Relaxed surfaces of CdZnSb4 (F222)

Miller indices refer to the conventional cell with roughly a = 12.2 Å, b = 11.7 Å, c = 4.9 Å. A slab's termination, or an adsorbate's site, needn't be the most stable one. Unless it was free, the lattice is the bulk crystal's, which may come from another functional.

A (010) slab (6 Cd, 24 Sb and 6 Zn atoms), relaxed in r2SCAN+rVV10 with the first 22 atoms held:
36
Lattice="6.5528 0 0 -2.918 9.0587 0 0 0 32.1049" pbc="T T F"
Sb 2.366 1.084 11.448
Sb -0.549 3.445 11.448
Sb 4.183 5.613 11.448
Sb 1.269 7.975 11.448
Zn 4.185 2.265 13.098
Zn -0.55 6.794 13.098
Sb 4.684 0.154 14.749
Sb 3.687 4.375 14.749
Sb -0.052 4.683 14.749
Sb -1.049 8.905 14.749
Cd 0.909 2.265 16.052
Cd 2.726 6.794 16.052
Sb 5.096 1.181 17.356
Sb 3.275 3.349 17.356
Sb 0.36 5.71 17.356
Sb -1.461 7.878 17.356
Zn 3.276 0 19.007
Zn -1.459 4.529 19.007
Sb 2.778 2.111 20.657
Sb 5.592 2.419 20.657
Sb -1.958 6.64 20.657
Sb 0.857 6.948 20.657
Sb 2.896 2.318 8.835
Sb 5.694 2.455 8.802
Sb -1.915 6.513 8.772
Sb 0.976 6.76 8.804
Zn -0.563 8.874 8.833
Cd 3.487 9.057 9.99
Cd 1.802 4.515 10.419
Cd 1.693 4.417 21.806
Cd 0.169 0.024 21.939
Sb 1.335 8.185 23.25
Sb 2.336 1.178 23.314
Sb -0.706 3.383 23.344
Sb 3.949 5.561 23.272
Zn -0.023 6.018 23.368

A (110) slab (8 Cd, 32 Sb and 8 Zn atoms), relaxed in r2SCAN+rVV10:
48
Lattice="8.479 0 0 0 9.7607 0 0 0 31.3308" pbc="T T F"
Cd 6.913 9.357 7.245
Sb 6.137 2.199 7.391
Sb 6.579 6.485 7.41
Zn 4.836 8.05 8.804
Sb 4.413 5.419 9.068
Sb 4.425 0.821 9.224
Sb 8.155 3.07 9.188
Sb 8.239 7.771 9.379
Sb 6.328 4.395 10.947
Sb 6.355 9.271 11.04
Zn 8.454 1.317 11.158
Zn 8.327 6.129 11.512
Cd 4.169 7.319 11.452
Cd 4.275 2.541 11.65
Sb 1.922 4.349 11.718
Sb 1.936 9.236 11.738
Sb 0.118 2.982 13.427
Sb 0.129 7.952 13.495
Sb 3.723 0.565 13.632
Sb 3.721 5.466 13.6
Sb 1.933 1.941 15.34
Sb 1.939 6.802 15.352
Zn 3.999 3.676 15.646
Cd 8.204 4.893 15.564
Zn 3.99 8.556 15.685
Cd 8.264 0.013 15.767
Sb 6.05 1.921 15.979
Sb 6.056 6.822 15.99
Sb 4.268 0.585 17.731
Sb 4.266 5.445 17.699
Sb 7.86 3.072 17.836
Sb 7.871 7.862 17.904
Sb 6.053 4.355 19.593
Sb 6.068 9.23 19.613
Cd 3.714 7.421 19.681
Zn 8.141 1.248 19.819
Cd 3.82 2.439 19.879
Zn 8.014 6.197 20.173
Sb 1.634 4.39 20.291
Sb 1.662 9.276 20.384
Sb 8.229 2.89 21.952
Sb 3.564 5.702 22.107
Sb 8.313 7.95 22.143
Sb 3.576 0.539 22.263
Zn 3.153 3.17 22.527
Sb 1.411 1.605 23.921
Sb 1.852 7.079 23.94
Cd 1.076 4.477 24.085

A (010) slab (6 Cd, 24 Sb and 6 Zn atoms), relaxed in r2SCAN+rVV10 with the first 18 atoms held:
36
Lattice="6.5528 0 0 -2.918 9.0587 0 0 0 30.4543" pbc="T T F"
Sb 2.366 1.084 11.448
Sb -0.549 3.445 11.448
Sb 4.183 5.613 11.448
Sb 1.269 7.975 11.448
Zn 4.185 2.265 13.098
Zn -0.55 6.794 13.098
Sb 4.684 0.154 14.749
Sb 3.687 4.375 14.749
Sb -0.052 4.683 14.749
Sb -1.049 8.905 14.749
Cd 0.909 2.265 16.052
Cd 2.726 6.794 16.052
Sb 5.096 1.181 17.356
Sb 3.275 3.349 17.356
Sb 0.36 5.71 17.356
Sb -1.461 7.878 17.356
Zn 3.276 0 19.007
Zn -1.459 4.529 19.007
Sb 2.415 2.249 8.707
Sb -0.598 2.281 8.707
Sb -1.956 6.771 8.739
Sb 0.856 6.817 8.739
Zn 4.183 0.312 8.76
Zn 4.187 4.217 8.76
Cd 1.751 4.632 10.475
Cd -2.852 8.956 10.475
Sb 2.744 2.094 20.58
Sb 5.626 2.435 20.58
Sb -1.991 6.623 20.58
Sb 0.89 6.965 20.58
Cd 0 -0.001 22.049
Cd 1.818 4.53 22.049
Sb 2.395 1.081 23.192
Sb -0.577 3.448 23.192
Sb 4.211 5.615 23.195
Sb 1.241 7.973 23.195

A (131) slab (5 Cd, 20 Sb and 5 Zn atoms), relaxed in r2SCAN+rVV10 with the first 10 atoms held:
30
Lattice="6.5528 0 0 -2.7261 9.0037 0 0 0 27.9637" pbc="T T F"
Sb -0.857 4.387 11.456
Sb 0.552 8.509 11.585
Cd 2.918 6.836 11.857
Sb -0.36 1.287 13.134
Zn -0.358 4.897 14.086
Sb 0.14 7.573 14.226
Sb 3.878 7.805 14.428
Sb 1.461 2.923 14.557
Cd 3.827 1.25 14.829
Sb 4.375 4.705 16.107
Sb 0.513 3.34 7.069
Sb 0.961 0.876 8.395
Sb 2.339 4.93 8.504
Sb 3.754 0.785 8.781
Cd 4.891 3.506 8.808
Zn 1.061 7.167 8.841
Sb -1.304 6.855 10.151
Zn 1.35 1.497 10.986
Sb 1.966 4.154 11.211
Zn -2.181 8.27 17.118
Sb 1.033 1.96 17.188
Sb 4.737 2.207 17.392
Sb -0.309 6.313 17.516
Cd 2.087 4.609 17.904
Sb 2.734 8.077 19.258
Zn -0.322 2.907 19.667
Cd 0.013 8.72 19.724
Sb -0.732 5.459 20.218
Sb 3.001 5.509 20.398
Sb 0.462 0.739 20.942

A (311) slab (5 Cd, 20 Sb and 5 Zn atoms), relaxed in r2SCAN+rVV10 with the first 9 atoms held:
30
Lattice="6.3924 0 0 2.7945 9.0976 0 0 0 28.0444" pbc="T T F"
Sb 8.318 7.86 11.808
Zn 2.265 4.421 13.221
Sb 4.467 6.006 13.475
Sb 3.113 1.898 13.809
Sb 5.945 1.919 13.791
Cd 6.392 8.131 13.975
Sb 6.455 4.505 14.824
Zn 0.402 1.066 16.236
Sb 2.604 2.651 16.49
Sb 5.523 3.478 6.929
Sb 3.355 8.514 7.711
Sb 6.938 8.609 7.701
Zn 3.504 2.294 8.088
Cd 6.3 5.895 8.103
Sb 0.898 2.071 8.643
Zn 4.061 7.731 10.123
Sb 3.54 0.227 10.415
Sb 5.004 5.206 10.831
Sb 7.857 5.254 10.774
Cd 5.499 2.344 10.883
Sb 6.89 7.726 16.778
Sb 4.06 7.639 16.875
Cd 4.692 4.774 17.103
Sb 4.618 1.173 17.897
Zn 7.572 6.818 19.216
Sb 2.301 4.326 19.272
Cd 1.994 1.541 19.402
Sb 3.586 8.169 19.633
Sb 5.019 4.181 19.932
Sb 5.618 6.748 20.965

A (100) slab (6 Cd, 24 Sb and 6 Zn atoms), relaxed in r2SCAN+rVV10 with the first 22 atoms held:
36
Lattice="6.3924 0 0 -2.6664 9.0216 0 0 0 32.6245" pbc="T T F"
Sb 5.399 1.009 11.479
Sb 2.857 3.502 11.479
Sb 0.869 5.52 11.479
Sb -1.673 8.013 11.479
Cd 0.931 2.255 13.271
Cd 2.794 6.766 13.271
Sb 1.416 0.014 15.064
Sb 0.447 4.497 15.064
Sb 3.279 4.524 15.064
Sb 2.31 9.008 15.064
Zn 4.128 2.255 16.312
Zn -0.402 6.766 16.312
Sb 1.925 1.247 17.561
Sb -0.062 3.264 17.561
Sb 3.788 5.757 17.561
Sb 1.801 7.775 17.561
Cd 0 0 19.353
Cd 1.863 4.511 19.353
Sb -0.484 2.242 21.145
Sb 2.347 2.269 21.145
Sb 1.379 6.753 21.145
Sb 4.21 6.78 21.145
Cd 1.055 0.019 8.386
Sb 2.346 2.534 8.849
Sb -0.534 2.348 8.946
Sb 1.258 6.735 8.938
Sb 4.036 6.527 9.067
Zn 3.299 0.038 10.126
Zn -1.272 4.428 10.43
Zn 3.528 0.104 22.289
Zn 4.734 4.418 22.3
Sb 0.686 5.302 23.552
Sb -1.466 8.21 23.557
Sb 5.523 1.129 23.734
Sb 2.759 3.38 23.728
Cd 2.715 6.88 24.436

A (010) slab (12 Cd, 48 Sb and 12 Zn atoms), relaxed in r2SCAN+rVV10:
72
Lattice="9.7607 0 0 4.8804 12.163 0 0 0 32.1049" pbc="T T F"
Sb 1.919 1.539 8.607
Sb 10.274 4.563 8.608
Sb 6.575 1.725 8.738
Sb 5.616 4.378 8.736
Zn 9.111 2.176 8.786
Zn 3.079 3.924 8.797
Sb 9.277 7.915 8.828
Sb 7.799 10.349 8.83
Sb 4.372 7.926 8.852
Sb 12.711 10.346 8.855
Cd 7.364 6.319 10.153
Cd 9.711 11.947 10.154
Cd 12.284 6.374 10.314
Cd 4.795 11.898 10.323
Sb 2.945 1.766 11.309
Sb 9.25 4.338 11.309
Sb 7.815 1.804 11.371
Sb 4.379 4.303 11.373
Sb 5.391 7.906 11.501
Sb 10.222 7.916 11.498
Sb 6.858 10.349 11.501
Sb 11.685 10.361 11.502
Zn 10.973 3.044 12.949
Zn 6.103 3.06 13.065
Zn 8.544 9.134 13.218
Zn 13.414 9.128 13.167
Sb 4.306 1.787 14.644
Sb 9.21 1.806 14.64
Sb 2.974 4.289 14.635
Sb 7.901 4.32 14.652
Sb 6.76 7.888 14.828
Sb 11.649 7.884 14.828
Sb 5.42 10.376 14.822
Sb 10.321 10.38 14.836
Cd 2.456 0.01 16.039
Cd 7.376 0.01 16.039
Cd 4.84 6.064 15.995
Cd 9.72 6.12 16.084
Sb 5.441 1.803 17.242
Sb 10.301 1.808 17.256
Sb 1.88 4.295 17.25
Sb 6.768 4.299 17.25
Sb 7.854 7.894 17.443
Sb 12.782 7.864 17.427
Sb 4.329 10.377 17.439
Sb 9.186 10.396 17.434
Zn 3.664 3.049 18.86
Zn 8.534 3.055 18.911
Zn 10.983 9.124 19.013
Zn 6.093 9.14 19.13
Sb 1.977 1.834 20.577
Sb 6.805 1.823 20.577
Sb 5.342 4.267 20.58
Sb 10.271 4.277 20.577
Sb 9.259 7.88 20.705
Sb 12.695 10.379 20.707
Sb 4.37 7.845 20.77
Sb 7.826 10.418 20.77
Cd 9.676 0.285 21.755
Cd 7.404 5.81 21.765
Cd 4.831 0.236 21.925
Cd 2.484 5.864 21.925
Sb 2.918 1.834 23.249
Sb 7.831 1.837 23.224
Sb 9.252 4.258 23.227
Sb 4.397 4.268 23.251
Sb 10.496 7.805 23.342
Zn 7.96 8.259 23.281
Zn 4.231 10.007 23.292
Sb 11.455 10.458 23.341
Sb 5.394 7.621 23.471
Sb 6.799 10.644 23.471
